Relaxed crystal structures

Mo2Mn3Si (P63/mmc), relaxed in PBEsol:
{"group": "P6_3/mmc", "cell": {"a": 4.715, "c": 7.649}, "sites": [["Mo", "4f", "1/3", "2/3", 0.063], ["Si", "2a", 0, 0, 0], ["Mn", "6h", 0.8276, 0.6552, 0.25]]}

MoFeSi (Cmcm), relaxed in r2SCAN:
{"group": "Cmcm", "cell": {"a": 4.641, "b": 8.167, "c": 7.83}, "sites": [["Mo", "8f", 0, 0.3306, 0.0645], ["Si", "4a", 0, 0, 0], ["Si", "4c", 0, 0.8185, 0.25], ["Fe", "8g", 0.7479, 0.0764, 0.25]]}

Mo2Fe2SiAs (Pmc21), relaxed in r2SCAN:
{"group": "Pmc2_1", "cell": {"a": 3.389, "b": 7.535, "c": 6.358}, "sites": [["Mo", "2a", 0, 0.4153, 0.042], ["Mo", "2b", 0.5, 0.0806, 0.9507], ["Fe", "2a", 0, 0.8218, 0.1197], ["Fe", "2b", 0.5, 0.6929, 0.8631], ["Si", "2a", 0, 0.8804, 0.7456], ["As", "2b", 0.5, 0.6192, 0.2414]]}

Mo4MnFe3Si4 (Pm), relaxed in r2SCAN:
{"group": "Pm", "cell": {"a": 6.23, "b": 3.377, "c": 7.493, "beta": 90.29}, "sites": [["Mo", "1a", 0.04, 0, 0.67], ["Mo", "1a", 0.5368, 0, 0.8393], ["Mo", "1b", 0.9601, 0.5, 0.3406], ["Mo", "1b", 0.4642, 0.5, 0.171], ["Mn", "1a", 0.1393, 0, 0.0652], ["Fe", "1a", 0.6359, 0, 0.4459], ["Fe", "1b", 0.8634, 0.5, 0.9456], ["Fe", "1b", 0.3678, 0.5, 0.5651], ["Si", "1a", 0.761, 0, 0.1423], ["Si", "1a", 0.2613, 0, 0.3725], ["Si", "1b", 0.2399, 0.5, 0.8646], ["Si", "1b", 0.7411, 0.5, 0.641]]}

Mo4CrFe3Si4 (Pm), relaxed in r2SCAN:
{"group": "Pm", "cell": {"a": 6.261, "b": 3.387, "c": 7.429, "beta": 89.46}, "sites": [["Mo", "1a", 0.04, 0, 0.67], ["Mo", "1a", 0.5453, 0, 0.8368], ["Mo", "1b", 0.9734, 0.5, 0.331], ["Mo", "1b", 0.462, 0.5, 0.1645], ["Cr", "1a", 0.1388, 0, 0.0608], ["Fe", "1a", 0.6432, 0, 0.4416], ["Fe", "1b", 0.8659, 0.5, 0.9397], ["Fe", "1b", 0.3698, 0.5, 0.5607], ["Si", "1a", 0.7634, 0, 0.1359], ["Si", "1a", 0.2678, 0, 0.3683], ["Si", "1b", 0.2445, 0.5, 0.8625], ["Si", "1b", 0.7446, 0.5, 0.6362]]}

MoFeSi (P-62m), relaxed in r2SCAN:
{"group": "P-62m", "cell": {"a": 6.315, "c": 3.387}, "sites": [["Mo", "3g", 0.5891, 0, 0.5], ["Fe", "3f", 0.2488, 0, 0], ["Si", "2c", "1/3", "2/3", 0], ["Si", "1b", 0, 0, 0.5]]}

Mo4Fe4AlSi3 (Pm), relaxed in r2SCAN:
{"group": "Pm", "cell": {"a": 6.313, "b": 3.342, "c": 7.56, "beta": 89.68}, "sites": [["Mo", "1a", 0.04, 0, 0.67], ["Mo", "1a", 0.5611, 0, 0.8489], ["Mo", "1b", 0.9732, 0.5, 0.3489], ["Mo", "1b", 0.4709, 0.5, 0.1779], ["Fe", "1a", 0.138, 0, 0.0806], ["Fe", "1a", 0.6441, 0, 0.4535], ["Fe", "1b", 0.8716, 0.5, 0.9552], ["Fe", "1b", 0.3767, 0.5, 0.5685], ["Si", "1a", 0.768, 0, 0.1519], ["Si", "1a", 0.2708, 0, 0.3748], ["Al", "1b", 0.2502, 0.5, 0.8743], ["Si", "1b", 0.7492, 0.5, 0.6518]]}

Mo4Fe4GeSi3 (Pm), relaxed in r2SCAN:
{"group": "Pm", "cell": {"a": 6.269, "b": 3.381, "c": 7.52, "beta": 89.98}, "sites": [["Mo", "1a", 0.04, 0, 0.67], ["Mo", "1a", 0.5635, 0, 0.8408], ["Mo", "1b", 0.9698, 0.5, 0.3421], ["Mo", "1b", 0.4775, 0.5, 0.1776], ["Fe", "1a", 0.145, 0, 0.0729], ["Fe", "1a", 0.6433, 0, 0.4477], ["Fe", "1b", 0.8765, 0.5, 0.9496], ["Fe", "1b", 0.3761, 0.5, 0.5631], ["Si", "1a", 0.7711, 0, 0.1453], ["Si", "1a", 0.268, 0, 0.3727], ["Ge", "1b", 0.2567, 0.5, 0.8706], ["Si", "1b", 0.75, 0.5, 0.6423]]}

MoFeSi (Pnma), relaxed in PBEsol:
{"group": "Pnma", "cell": {"a": 6.012, "b": 3.598, "c": 6.845}, "sites": [["Mo", "4c", 0.0222, 0.25, 0.6803], ["Fe", "4c", 0.1439, 0.25, 0.0607], ["Si", "4c", 0.7726, 0.25, 0.1206]]}
